Relaxed structures from a DFT study of Si substituting for Ru at the coincidence interface of RuAl(110) with N-terminated TiN(111)

They can include metastable forms and reference structures, such as a clean host or a free molecule. Learned potentials proposed many of the starting structures, and made any amorphous part.

A slab (Al78N84Ru77SiTi63), relaxed in r2SCAN with the first 68 atoms held:
303
Lattice="-2.9827 8.4365 0 -17.8964 -4.2182 0 0 0 32.23" pbc="T T F"
Ti -1.321 0.802 12.336
Ti -6.276 -0.769 12.412
Ti -9.238 -0.168 12.442
Ti -15.205 1.019 12.412
Ti -4.257 1.421 12.355
Ti -18.213 1.636 12.414
Ti -8.235 4.855 12.425
Ti -11.225 5.445 12.398
Ti -3.301 6.458 12.401
Ti -11.24 -2.417 12.469
Ti -17.233 -1.185 12.519
Ti -12.188 0.432 12.473
Ti -7.21 2.055 12.483
Ti -10.185 2.658 12.524
Ti -13.209 3.204 12.53
Ti -16.2 3.789 12.487
Ti -5.223 4.242 12.515
Ti -19.212 4.401 12.464
Ti -6.272 7.06 12.455
Ti -14.247 -1.791 12.582
Ti -2.273 3.633 12.556
N -3.921 3.05 13.396
N -17.866 3.3 13.392
N -6.909 3.782 13.394
N -1.998 5.39 13.387
N -2.969 8.17 13.4
N -2.942 0.342 13.499
N -0.981 2.365 13.473
N -14.887 2.618 13.476
N -9.933 4.431 13.505
N -4.916 5.973 13.455
N -12.853 -2.908 13.636
N -15.898 -2.361 13.563
N -10.828 -0.698 13.597
N -16.986 0.495 13.564
N -5.899 0.877 13.577
N -8.864 1.602 13.601
N -11.845 2.06 13.577
N -12.892 4.904 13.593
N -7.933 -1.406 13.687
N -13.88 -0.031 13.684
N -7.905 6.545 13.69
Ru -12.301 -0.96 15.003
Ru -15.267 -0.964 15.062
Ru -9.402 -0.799 15.101
Ru -6.415 -0.804 15.058
Al -1.974 1.276 15.077
Ru -9.4 3.31 15.141
Ru -12.399 3.364 15.148
Al -10.833 5.459 15.139
Al -16.813 -3.007 15.232
Ru -18.279 -0.886 15.155
Al -13.861 1.266 15.199
Al -10.934 1.277 15.225
Ru -6.46 3.392 15.242
Ru -6.472 7.604 15.171
Al -13.825 -3.034 15.338
Al -16.813 1.253 15.299
Al -7.927 1.266 15.298
Al -4.974 1.277 15.258
Ru -18.278 3.332 15.291
Ru -3.528 3.348 15.3
Ru -15.349 3.351 15.258
Al -13.794 5.417 15.286
Al -1.943 5.439 15.27
Al -7.901 5.463 15.307
Al -4.966 5.511 15.307
Ru -3.383 7.598 15.253
N -15.862 -2.291 6.539
N -7.932 -1.292 6.54
N -2.956 0.321 6.5
N -16.857 0.519 6.536
N -5.947 0.921 6.52
N -8.925 1.519 6.549
N -0.954 2.533 6.511
N -3.948 3.134 6.509
N -17.85 3.335 6.533
N -6.937 3.729 6.522
N -9.92 4.326 6.54
N -1.95 5.342 6.512
N -4.942 5.941 6.505
N -7.933 6.54 6.517
N -2.943 8.158 6.505
N -12.888 -2.898 6.558
N -10.907 -0.689 6.559
N -13.879 -0.087 6.559
N -11.898 2.117 6.563
N -14.872 2.725 6.558
N -12.898 4.932 6.557
Ti -2.617 2.022 7.247
Ti -4.607 7.644 7.236
Ti -14.542 -3.407 7.304
Ti -17.524 -2.799 7.264
Ti -9.581 -1.805 7.301
Ti -12.555 -1.201 7.316
Ti -15.535 -0.594 7.299
Ti -4.616 -0.191 7.251
Ti -18.522 0.012 7.268
Ti -7.596 0.407 7.293
Ti -10.57 1.007 7.321
Ti -13.548 1.609 7.316
Ti -16.531 2.217 7.289
Ti -5.604 2.622 7.268
Ti -19.515 2.822 7.254
Ti -8.588 3.219 7.293
Ti -11.57 3.818 7.308
Ti -14.55 4.423 7.316
Ti -3.614 4.832 7.262
Ti -6.6 5.428 7.264
Ti -9.584 6.028 7.277
N -17.191 -1.181 8.829
N -6.275 -0.77 8.814
N -9.256 -0.167 8.843
N -1.297 0.831 8.791
N -4.285 1.434 8.797
N -18.181 1.627 8.823
N -7.264 2.037 8.829
N -2.278 3.647 8.798
N -16.194 3.843 8.845
N -5.275 4.248 8.796
N -19.182 4.446 8.815
N -8.261 4.844 8.814
N -11.241 5.444 8.837
N -3.276 6.45 8.796
N -6.273 7.054 8.795
N -11.236 -2.387 8.857
N -14.208 -1.79 8.857
N -12.23 0.42 8.86
N -15.201 1.017 8.852
N -10.243 2.634 8.851
N -13.215 3.235 8.858
Ti -2.968 0.286 9.872
Ti -16.838 0.489 9.936
Ti -5.959 0.901 9.931
Ti -0.97 2.509 9.912
Ti -3.957 3.105 9.932
Ti -17.835 3.294 9.936
Ti -6.926 3.719 9.95
Ti -9.91 4.327 9.944
Ti -1.953 5.312 9.922
Ti -4.972 5.923 9.925
Ti -7.962 6.53 9.936
Ti -2.923 8.119 9.873
Ti -12.879 -2.907 9.996
Ti -15.856 -2.313 9.977
Ti -7.938 -1.311 9.962
Ti -10.869 -0.714 9.984
Ti -13.838 -0.125 9.979
Ti -8.911 1.514 9.995
Ti -11.892 2.108 9.993
Ti -14.867 2.703 9.969
Ti -12.897 4.932 9.969
N -17.524 -2.856 11.131
N -2.616 1.968 11.118
N -19.529 2.787 11.119
N -3.614 4.775 11.132
N -6.596 5.405 11.147
N -4.628 7.589 11.108
N -9.574 -1.838 11.206
N -12.56 -1.253 11.249
N -15.541 -0.674 11.23
N -4.615 -0.252 11.157
N -18.524 -0.066 11.17
N -7.584 0.371 11.21
N -10.566 0.978 11.226
N -13.549 1.544 11.21
N -16.536 2.159 11.172
N -5.602 2.583 11.156
N -8.591 3.196 11.188
N -11.568 3.767 11.205
N -14.531 4.357 11.218
N -17.51 4.993 11.195
N -9.571 6.003 11.164
Ru -15.319 1.204 17.248
Ru -12.369 1.204 17.229
Ru -0.47 1.231 17.234
Ru -3.417 1.26 17.25
Ru -9.419 5.467 17.23
Ru -15.366 -2.992 17.282
Al -16.829 -0.885 17.312
Al -13.864 -0.89 17.308
Al -10.888 -0.875 17.33
Al -7.871 -0.867 17.349
Al -4.927 -0.862 17.343
Ru -18.329 1.23 17.273
Ru -9.405 1.206 17.28
Ru -6.416 1.234 17.294
Al -13.821 3.343 17.316
Al -10.876 3.337 17.275
Al -7.936 3.34 17.345
Al -1.893 3.35 17.336
Ru -3.437 5.45 17.285
Ru -15.323 5.47 17.3
Ru -12.339 5.485 17.255
Ru -6.437 5.461 17.32
Al -4.968 7.565 17.327
Al -19.858 3.338 17.373
Al -16.818 3.34 17.386
Al -4.947 3.353 17.418
Al -16.862 -2.986 19.386
Al -13.866 -2.988 19.405
Ru -18.332 -0.876 19.416
Ru -15.352 -0.874 19.401
Ru -12.372 -0.874 19.413
Ru -9.388 -0.872 19.43
Ru -6.406 -0.869 19.433
Al -16.835 1.237 19.392
Al -13.855 1.236 19.396
Al -10.89 1.232 19.402
Al -7.905 1.235 19.422
Al -4.904 1.241 19.416
Al -1.945 1.236 19.377
Ru -18.341 3.344 19.43
Ru -15.334 3.345 19.417
Ru -12.355 3.343 19.391
Ru -9.407 3.342 19.409
Ru -3.416 3.341 19.442
Al -4.922 5.449 19.42
Al -13.827 5.452 19.401
Al -10.879 5.458 19.415
Al -7.93 5.452 19.412
Al -1.93 5.455 19.411
Ru -6.416 7.564 19.431
Ru -3.443 7.564 19.426
Ru -6.429 3.338 19.452
Ru -15.359 -2.984 21.513
Al -16.839 -0.877 21.523
Al -13.872 -0.872 21.519
Al -10.882 -0.864 21.528
Al -7.902 -0.87 21.539
Al -4.915 -0.87 21.543
Ru -18.325 1.237 21.522
Ru -15.358 1.234 21.518
Ru -12.375 1.237 21.522
Ru -9.392 1.239 21.533
Ru -6.405 1.236 21.549
Ru -0.471 1.231 21.496
Al -19.828 3.34 21.522
Al -16.843 3.348 21.518
Al -13.855 3.339 21.517
Al -10.89 3.347 21.523
Al -7.917 3.345 21.534
Al -4.913 3.343 21.535
Al -1.922 3.354 21.535
Ru -6.421 5.449 21.534
Ru -15.325 5.46 21.497
Ru -9.398 5.457 21.549
Ru -3.425 5.45 21.529
Al -4.921 7.552 21.536
Ru -3.413 1.238 21.551
Ru -12.376 5.457 21.552
Al -16.909 -2.985 23.516
Al -13.802 -2.978 23.513
Ru -18.32 -0.874 23.623
Ru -12.385 -0.86 23.619
Ru -9.403 -0.868 23.63
Ru -6.409 -0.87 23.633
Al -19.813 1.231 23.622
Al -16.844 1.236 23.64
Al -13.875 1.242 23.622
Al -10.887 1.246 23.626
Al -7.908 1.236 23.649
Ru -15.368 3.345 23.616
Ru -6.412 3.34 23.627
Ru -3.417 3.339 23.628
Ru -12.381 3.354 23.621
Ru -9.396 3.351 23.627
Al -4.917 5.446 23.625
Ru -3.412 7.55 23.622
Ru -6.397 7.561 23.631
Ru -15.353 -0.934 23.677
Al -4.901 1.231 23.665
Al -1.893 1.231 23.682
Ru -18.339 3.407 23.676
Al -13.902 5.461 23.677
Al -10.896 5.462 23.669
Al -7.899 5.457 23.653
Si -15.354 -2.982 25.623
Al -10.939 -0.889 25.713
Al -7.92 -0.868 25.716
Al -4.898 -0.878 25.716
Al -16.848 -0.762 25.721
Al -13.821 -0.751 25.707
Ru -18.368 1.211 25.735
Ru -9.421 1.238 25.729
Ru -6.408 1.221 25.739
Ru -3.382 1.218 25.749
Ru -15.321 1.266 25.735
Ru -12.362 1.299 25.72
Al -19.871 3.224 25.708
Al -16.843 3.236 25.717
Al -7.902 3.345 25.714
Al -4.92 3.302 25.71
Al -1.893 3.281 25.719
Al -13.901 3.413 25.714
Al -10.883 3.389 25.709
Ru -6.381 5.448 25.728
Ru -3.437 5.39 25.717
Ru -12.418 5.477 25.748
Ru -9.393 5.47 25.744
Al -4.861 7.579 25.714
Ru -18.089 -2.987 25.757
Ru -15.605 5.458 25.753
